Relaxed point defects in GaAlSe3 (Cmc21)

Each is one defect in a periodic cell, named by the atoms that it adds and removes. Nearby atoms may have rearranged, and its site needn't be the most stable one. Unless it was free, the lattice is the bulk crystal's, which may come from another functional.

One Se vacancy (Al10Ga10Se29, charge +2), relaxed in r2SCAN+rVV10:
49
Lattice="7.5634 0 -6.189 5.6725 9.7737 0 5.6725 -9.7737 6.189" pbc="T T T"
Al 11.362 6.496 -5.789
Se 9.469 5.313 -4.37
Se 13.272 5.331 -4.404
Se 11.345 8.485 -4.122
Se 9.451 -1.175 -3.991
Se 11.466 2.027 -3.919
Se 7.577 2.245 -3.795
Ga 7.539 -2.357 -3.066
Ga 11.357 -2.365 -3.068
Ga 9.445 7.421 -3.093
Al 5.47 3.244 -2.936
Al 9.664 3.251 -2.921
Al 13.24 3.336 -2.69
Se 9.444 -5.343 -1.272
Se 13.247 -5.298 -1.288
Se 11.296 4.456 -1.32
Se 13.205 1.295 -1.072
Se 5.692 1.375 -1.142
Se 9.472 1.396 -1.107
Se 17.061 1.296 -1.019
Se 7.544 -2.123 -0.727
Se 11.325 -2.127 -0.731
Se 15.145 -2.112 -0.743
Se 5.699 7.633 -0.743
Se 9.435 7.649 -0.746
Ga 3.769 2.387 -0.053
Ga 13.244 -7.364 0.014
Ga 15.119 2.314 -0.047
Ga 11.379 2.405 0.018
Ga 7.57 1.893 0.148
Al 5.65 -3.287 0.414
Al 9.431 -3.308 0.406
Al 13.242 -3.295 0.353
Al 7.566 6.753 0.602
Se 7.541 -4.475 1.807
Se 11.337 -4.469 1.825
Se 9.4 5.329 1.778
Se 13.236 -1.326 2.029
Se 5.679 -1.313 2.068
Se 9.459 -1.32 2.071
Se 9.344 -7.782 2.293
Se 11.311 2.109 2.344
Se 7.581 2.069 2.431
Ga 7.567 -2.389 3.106
Ga 11.36 -2.364 3.097
Al 7.531 -6.465 3.464
Al 9.477 3.324 3.514
Se 9.505 -5.324 4.862
Se 7.554 -8.462 5.152

One Se vacancy (Al10Ga10Se29), relaxed in r2SCAN+rVV10:
49
Lattice="7.5634 0 -6.189 5.6725 9.7737 0 5.6725 -9.7737 6.189" pbc="T T T"
Al 11.307 6.503 -5.759
Se 9.37 5.346 -4.372
Se 13.209 5.38 -4.332
Se 11.122 8.44 -4.075
Se 9.43 -1.27 -4.006
Se 7.56 2.068 -3.874
Se 11.327 2.174 -3.873
Ga 8.933 7.502 -3.106
Ga 7.445 -2.301 -3.033
Ga 11.379 -2.323 -3.019
Al 5.702 3.311 -2.721
Al 9.409 3.323 -2.732
Al 13.223 3.365 -2.721
Se 9.481 -5.302 -1.281
Se 7.561 4.453 -1.264
Se 11.329 4.488 -1.282
Se 5.677 1.299 -1.076
Se 9.461 1.308 -1.081
Se 13.24 1.339 -1.09
Se 16.999 1.251 -1.102
Se 15.037 -2.154 -0.69
Se 7.589 -2.096 -0.679
Se 5.678 7.672 -0.711
Se 9.423 7.667 -0.74
Se 11.46 -2.136 -0.64
Ga 13.242 -7.546 -0.036
Ga 3.789 2.373 -0.032
Ga 7.566 2.359 -0.032
Ga 11.341 2.384 -0.044
Ga 15.142 2.373 -0.046
Al 13.242 -3.67 0.187
Al 5.676 -3.299 0.393
Al 9.516 -3.293 0.462
Al 7.554 6.571 0.472
Se 11.422 -4.453 1.825
Se 7.595 -4.431 1.842
Se 3.775 -4.416 1.859
Se 9.68 -1.351 2.145
Se 5.714 -1.307 2.053
Se 9.484 -7.67 2.295
Se 7.528 2.122 2.31
Se 11.364 2.093 2.288
Ga 7.662 -2.322 3.125
Ga 11.866 -2.285 3.101
Al 7.614 -6.498 3.419
Al 9.426 3.259 3.412
Se 5.677 -5.471 4.808
Se 9.452 -5.308 4.895
Se 7.607 -8.512 5.088

One Se vacancy (Al10Ga10Se29, charge -2), loosely relaxed in r2SCAN+rVV10:
49
Lattice="7.5634 0 -6.189 5.6725 9.7737 0 5.6725 -9.7737 6.189" pbc="T T T"
Al 11.342 6.503 -5.736
Se 9.532 5.047 -4.554
Se 13.244 5.288 -4.343
Se 11.251 8.394 -4.064
Se 9.414 -1.325 -4.023
Se 11.399 2.045 -3.853
Se 7.55 2.059 -3.862
Ga 8.917 7.502 -3.389
Ga 7.465 -2.399 -3.056
Ga 11.313 -2.356 -2.981
Al 9.475 3.278 -2.767
Al 5.719 3.401 -2.755
Al 13.254 3.33 -2.717
Se 13.223 -5.428 -1.332
Se 9.484 -5.317 -1.251
Se 7.608 4.431 -1.289
Se 11.343 4.435 -1.282
Se 17.024 1.246 -1.087
Se 5.687 1.31 -1.081
Se 9.477 1.271 -1.069
Se 13.272 1.3 -1.063
Se 9.416 7.595 -0.845
Se 7.571 -2.177 -0.709
Se 5.645 7.569 -0.745
Se 15.02 -2.171 -0.644
Se 11.441 -2.149 -0.607
Ga 13.251 -7.5 -0.017
Ga 3.812 2.402 -0.001
Ga 7.577 2.355 -0.041
Ga 11.36 2.351 -0.034
Ga 15.166 2.364 -0.03
Al 13.288 -3.637 0.407
Al 5.61 -3.266 0.38
Al 7.55 6.58 0.381
Al 9.515 -3.249 0.572
Se 7.551 -4.465 1.863
Se 3.763 -4.432 1.855
Se 11.435 -4.307 1.914
Se 5.609 -1.32 2.104
Se 9.32 -1.273 2.087
Se 9.501 -7.669 2.305
Se 7.569 2.104 2.311
Se 11.366 2.093 2.307
Ga 11.844 -1.431 3.018
Ga 7.524 -2.352 3.151
Al 7.618 -6.484 3.448
Al 9.44 3.285 3.442
Se 9.493 -5.327 4.868
Se 7.616 -8.492 5.13

One Se vacancy (Al10Ga10Se29, charge -1, atomic moments summing to 0.7 μB), loosely relaxed in r2SCAN+rVV10:
49
Lattice="7.5634 0 -6.189 5.6725 9.7737 0 5.6725 -9.7737 6.189" pbc="T T T"
Al 11.321 6.522 -5.697
Se 9.401 5.332 -4.359
Se 13.232 5.346 -4.326
Se 11.284 8.467 -4.06
Se 9.484 -1.292 -4.02
Se 7.575 2.063 -3.868
Se 11.349 2.145 -3.869
Ga 8.943 7.68 -3.236
Ga 11.39 -2.356 -3.005
Ga 7.516 -2.318 -3.045
Al 5.699 3.312 -2.729
Al 9.431 3.332 -2.746
Al 13.238 3.356 -2.72
Se 9.478 -5.313 -1.277
Se 7.561 4.442 -1.276
Se 11.34 4.476 -1.277
Se 5.681 1.291 -1.074
Se 9.471 1.308 -1.081
Se 13.247 1.327 -1.081
Se 17.009 1.258 -1.089
Se 9.425 7.627 -0.782
Se 15.035 -2.161 -0.655
Se 7.6 -2.131 -0.687
Se 5.656 7.623 -0.71
Se 11.454 -2.161 -0.621
Ga 13.253 -7.531 -0.025
Ga 3.797 2.374 -0.027
Ga 7.57 2.359 -0.037
Ga 11.349 2.383 -0.035
Ga 15.147 2.372 -0.034
Al 13.258 -3.674 0.256
Al 5.658 -3.281 0.385
Al 7.562 6.574 0.436
Al 9.506 -3.302 0.498
Se 11.405 -4.491 1.802
Se 7.574 -4.459 1.852
Se 3.781 -4.44 1.854
Se 9.564 -1.357 2.147
Se 5.699 -1.315 2.083
Se 9.481 -7.703 2.302
Se 7.543 2.105 2.307
Se 11.374 2.073 2.299
Ga 7.623 -2.347 3.147
Ga 11.831 -2.187 3.055
Al 7.622 -6.505 3.433
Al 9.437 3.258 3.414
Se 5.686 -5.462 4.82
Se 9.461 -5.319 4.896
Se 7.611 -8.524 5.106

One Se vacancy (Al10Ga10Se29, charge +1, atomic moments summing to 0.5 μB), relaxed in r2SCAN+rVV10:
49
Lattice="7.5634 0 -6.189 5.6725 9.7737 0 5.6725 -9.7737 6.189" pbc="T T T"
Al 11.373 6.497 -5.781
Se 9.443 5.279 -4.361
Se 13.251 5.31 -4.387
Se 9.45 -1.29 -4.125
Se 11.358 8.462 -4.126
Se 11.349 2.121 -3.885
Ga 7.574 -2.381 -3.078
Ga 11.338 -2.376 -3.09
Ga 9.455 7.4 -3.089
Al 13.286 3.272 -2.76
Al 5.451 3.5 -2.57
Al 9.68 3.5 -2.585
Se 7.565 4.414 -1.382
Se 9.449 -5.336 -1.303
Se 13.225 -5.309 -1.34
Se 5.702 1.361 -1.189
Se 9.436 1.361 -1.221
Se 11.454 4.473 -1.226
Se 13.259 1.277 -1.084
Se 17.052 1.319 -0.988
Se 5.685 7.651 -0.762
Se 3.788 -2.103 -0.75
Se 7.564 -2.092 -0.74
Se 11.317 -2.129 -0.741
Se 15.141 -2.11 -0.735
Ga 3.776 2.336 -0.047
Ga 11.358 2.311 -0.042
Ga 7.576 2.352 -0.043
Ga 15.124 2.359 -0.014
Ga 13.246 -7.329 0.146
Al 13.236 -3.296 0.333
Al 5.672 -3.26 0.426
Al 9.422 -3.335 0.374
Al 7.571 6.511 0.397
Se 7.548 -4.47 1.814
Se 11.361 -4.527 1.801
Se 9.436 5.317 1.792
Se 13.24 -1.339 2.041
Se 9.474 -1.357 2.053
Se 5.682 -1.302 2.086
Se 9.443 -7.642 2.345
Se 7.595 2.071 2.302
Se 11.308 2.051 2.301
Ga 7.575 -2.392 3.11
Ga 11.362 -2.41 3.089
Al 7.489 -6.508 3.456
Al 9.464 3.29 3.491
Se 9.354 -5.28 4.965
Se 7.531 -8.468 5.161

One Se vacancy (Al10Ga10Se29, charge +2), relaxed in HSE06:
49
Lattice="7.5634 0 -6.189 5.6725 9.7737 0 5.6725 -9.7737 6.189" pbc="T T T"
Al 11.355 6.528 -5.745
Se 9.361 5.281 -4.446
Se 13.25 5.349 -4.379
Se 9.494 -1.26 -4.098
Se 11.298 8.327 -3.963
Se 7.575 2.01 -3.915
Se 11.357 2.234 -3.909
Ga 7.666 -2.356 -3.038
Ga 11.357 -2.309 -3.008
Al 5.742 3.228 -2.793
Al 9.397 3.254 -2.778
Al 13.261 3.4 -2.758
Ga 10.034 6.747 -2.709
Se 13.228 -5.381 -1.373
Se 11.327 4.638 -1.396
Se 9.466 -5.252 -1.308
Se 7.57 4.469 -1.338
Se 5.689 1.35 -1.088
Se 17.004 1.325 -1.136
Se 9.477 1.357 -1.098
Se 13.212 1.462 -1.117
Se 3.697 -2.057 -0.717
Se 7.579 -2.052 -0.692
Se 5.733 7.714 -0.678
Se 11.387 -2.078 -0.627
Se 15.052 -2.07 -0.629
Ga 13.236 -7.471 -0.065
Ga 3.827 2.443 -0.061
Ga 15.151 2.436 -0.061
Ga 11.317 2.457 -0.052
Ga 7.58 2.409 -0.038
Al 13.223 -3.52 0.145
Al 9.431 -3.291 0.402
Al 5.65 -3.209 0.46
Al 7.582 6.436 0.458
Se 11.432 -4.496 1.76
Se 7.526 -4.396 1.819
Se 3.792 -4.396 1.862
Se 5.659 -1.242 2.099
Se 9.519 -1.457 2.232
Se 9.474 -7.626 2.277
Se 7.547 2.144 2.296
Se 11.341 2.167 2.275
Ga 7.48 -2.33 3.178
Al 7.587 -6.425 3.352
Al 9.417 3.306 3.405
Ga 10.769 -3.027 3.498
Se 9.456 -5.148 4.777
Se 7.631 -8.35 5.036

One Se vacancy (Al10Ga10Se29, charge +1, atomic moments summing to 0.5 μB), relaxed in HSE06:
49
Lattice="7.5634 0 -6.189 5.6725 9.7737 0 5.6725 -9.7737 6.189" pbc="T T T"
Al 11.318 6.468 -5.791
Se 9.365 5.337 -4.397
Se 13.208 5.356 -4.357
Se 9.452 -1.304 -4.062
Se 11.25 8.44 -4.13
Se 7.57 2.112 -3.859
Se 11.33 2.195 -3.857
Ga 7.526 -2.346 -3.053
Ga 11.369 -2.343 -3.028
Ga 9.371 7.357 -3.042
Al 5.709 3.307 -2.696
Al 9.426 3.31 -2.693
Al 13.229 3.359 -2.708
Se 9.474 -5.292 -1.289
Se 7.566 4.472 -1.274
Se 11.331 4.494 -1.283
Se 5.683 1.338 -1.063
Se 9.465 1.334 -1.063
Se 17.01 1.295 -1.092
Se 13.246 1.363 -1.083
Se 3.744 -2.081 -0.713
Se 7.563 -2.103 -0.706
Se 15.047 -2.139 -0.688
Se 5.693 7.694 -0.695
Se 11.423 -2.127 -0.648
Ga 13.25 -7.507 -0.024
Ga 3.793 2.398 -0.016
Ga 7.574 2.383 -0.012
Ga 11.352 2.398 -0.025
Ga 15.144 2.392 -0.035
Al 13.232 -3.612 0.149
Al 5.677 -3.319 0.402
Al 9.462 -3.304 0.407
Al 7.561 6.488 0.457
Se 3.78 -4.425 1.849
Se 7.583 -4.433 1.833
Se 11.419 -4.447 1.808
Se 5.682 -1.318 2.041
Se 9.551 -1.342 2.101
Se 9.497 -7.635 2.31
Se 7.531 2.136 2.327
Se 11.367 2.111 2.308
Ga 7.576 -2.345 3.126
Ga 11.429 -2.426 3.162
Al 7.611 -6.488 3.423
Al 9.432 3.264 3.418
Se 5.675 -5.443 4.809
Se 9.456 -5.289 4.891
Se 7.612 -8.463 5.09

One Se vacancy (Al10Ga10Se29), relaxed in HSE06:
49
Lattice="7.5634 0 -6.189 5.6725 9.7737 0 5.6725 -9.7737 6.189" pbc="T T T"
Al 11.301 6.491 -5.754
Se 9.377 5.336 -4.376
Se 13.203 5.373 -4.336
Se 11.113 8.402 -4.072
Se 9.431 -1.301 -4.006
Se 7.559 2.09 -3.872
Se 11.324 2.203 -3.864
Ga 8.929 7.478 -3.098
Ga 7.443 -2.318 -3.031
Ga 11.381 -2.341 -3.017
Al 5.708 3.323 -2.713
Al 9.403 3.335 -2.726
Al 13.223 3.378 -2.713
Se 9.481 -5.29 -1.285
Se 7.559 4.475 -1.278
Se 11.323 4.492 -1.289
Se 5.681 1.33 -1.074
Se 9.469 1.34 -1.083
Se 16.993 1.285 -1.112
Se 13.24 1.359 -1.103
Se 15.037 -2.181 -0.695
Se 7.589 -2.122 -0.677
Se 5.672 7.641 -0.712
Se 9.418 7.64 -0.733
Se 11.463 -2.169 -0.637
Ga 13.238 -7.53 -0.034
Ga 3.792 2.395 -0.025
Ga 7.571 2.386 -0.033
Ga 11.349 2.403 -0.039
Ga 15.137 2.393 -0.045
Al 13.246 -3.69 0.193
Al 5.674 -3.311 0.393
Al 9.516 -3.304 0.47
Al 7.549 6.561 0.478
Se 11.422 -4.458 1.824
Se 7.589 -4.436 1.834
Se 3.778 -4.419 1.854
Se 5.715 -1.341 2.049
Se 9.691 -1.382 2.147
Se 9.499 -7.648 2.297
Se 7.518 2.142 2.31
Se 11.363 2.126 2.297
Ga 7.666 -2.337 3.121
Ga 11.871 -2.301 3.105
Al 7.625 -6.484 3.416
Al 9.416 3.273 3.409
Se 5.676 -5.469 4.791
Se 9.459 -5.302 4.891
Se 7.608 -8.474 5.084

One Se vacancy (Al10Ga10Se29, charge -1, atomic moments summing to 0.7 μB), relaxed in HSE06:
49
Lattice="7.5634 0 -6.189 5.6725 9.7737 0 5.6725 -9.7737 6.189" pbc="T T T"
Al 11.317 6.514 -5.695
Se 9.407 5.324 -4.367
Se 13.231 5.337 -4.337
Se 11.29 8.451 -4.084
Se 9.474 -1.331 -4.008
Se 7.57 2.089 -3.865
Se 11.345 2.173 -3.863
Ga 8.956 7.682 -3.236
Ga 11.388 -2.379 -3.002
Ga 7.502 -2.343 -3.044
Al 5.705 3.332 -2.717
Al 9.426 3.347 -2.742
Al 13.238 3.371 -2.715
Se 9.476 -5.306 -1.277
Se 7.571 4.459 -1.28
Se 11.331 4.476 -1.281
Se 5.687 1.321 -1.072
Se 9.478 1.336 -1.086
Se 17.005 1.276 -1.106
Se 13.251 1.35 -1.095
Se 9.428 7.592 -0.775
Se 7.597 -2.155 -0.686
Se 5.655 7.597 -0.705
Se 11.458 -2.191 -0.618
Se 15.024 -2.183 -0.647
Ga 13.242 -7.522 -0.024
Ga 3.799 2.392 -0.023
Ga 7.578 2.382 -0.034
Ga 11.355 2.395 -0.032
Ga 15.149 2.386 -0.037
Al 13.255 -3.702 0.262
Al 5.656 -3.295 0.388
Al 7.562 6.565 0.441
Al 9.502 -3.309 0.504
Se 11.393 -4.491 1.801
Se 7.571 -4.457 1.85
Se 3.782 -4.45 1.85
Se 5.711 -1.362 2.095
Se 9.562 -1.377 2.136
Se 9.499 -7.675 2.301
Se 7.536 2.123 2.31
Se 11.368 2.102 2.305
Ga 11.831 -2.178 3.053
Ga 7.637 -2.365 3.16
Al 7.631 -6.493 3.427
Al 9.428 3.268 3.418
Se 5.689 -5.467 4.808
Se 9.459 -5.318 4.89
Se 7.606 -8.484 5.099

One Se vacancy (Al10Ga10Se29, charge -2), relaxed in HSE06:
49
Lattice="7.5634 0 -6.189 5.6725 9.7737 0 5.6725 -9.7737 6.189" pbc="T T T"
Al 11.34 6.487 -5.724
Se 9.516 5.036 -4.573
Se 13.254 5.277 -4.35
Se 11.262 8.373 -4.071
Se 9.416 -1.363 -4.009
Se 7.55 2.092 -3.862
Se 11.396 2.075 -3.853
Ga 8.924 7.494 -3.395
Ga 7.465 -2.423 -3.052
Ga 11.324 -2.381 -2.978
Al 9.473 3.297 -2.764
Al 13.252 3.343 -2.711
Al 5.722 3.418 -2.746
Se 13.23 -5.423 -1.357
Se 9.482 -5.309 -1.264
Se 7.61 4.445 -1.292
Se 11.338 4.441 -1.28
Se 5.686 1.346 -1.076
Se 9.486 1.303 -1.077
Se 13.267 1.327 -1.07
Se 17.032 1.287 -1.09
Se 9.422 7.558 -0.848
Se 7.567 -2.209 -0.704
Se 5.647 7.528 -0.735
Se 11.432 -2.17 -0.606
Se 15.009 -2.208 -0.634
Ga 13.263 -7.471 -0.018
Ga 3.802 2.414 -0.004
Ga 7.584 2.375 -0.039
Ga 11.361 2.372 -0.025
Ga 15.164 2.386 -0.032
Al 13.268 -3.663 0.403
Al 5.607 -3.279 0.389
Al 7.558 6.571 0.391
Al 9.514 -3.263 0.58
Se 7.549 -4.473 1.86
Se 3.764 -4.444 1.852
Se 11.427 -4.313 1.914
Se 5.626 -1.354 2.111
Se 9.312 -1.293 2.072
Se 9.513 -7.643 2.304
Se 7.562 2.121 2.314
Se 11.365 2.109 2.318
Ga 11.833 -1.401 3.035
Ga 7.534 -2.376 3.16
Al 7.625 -6.474 3.445
Al 9.434 3.297 3.44
Se 9.492 -5.323 4.865
Se 7.61 -8.473 5.107
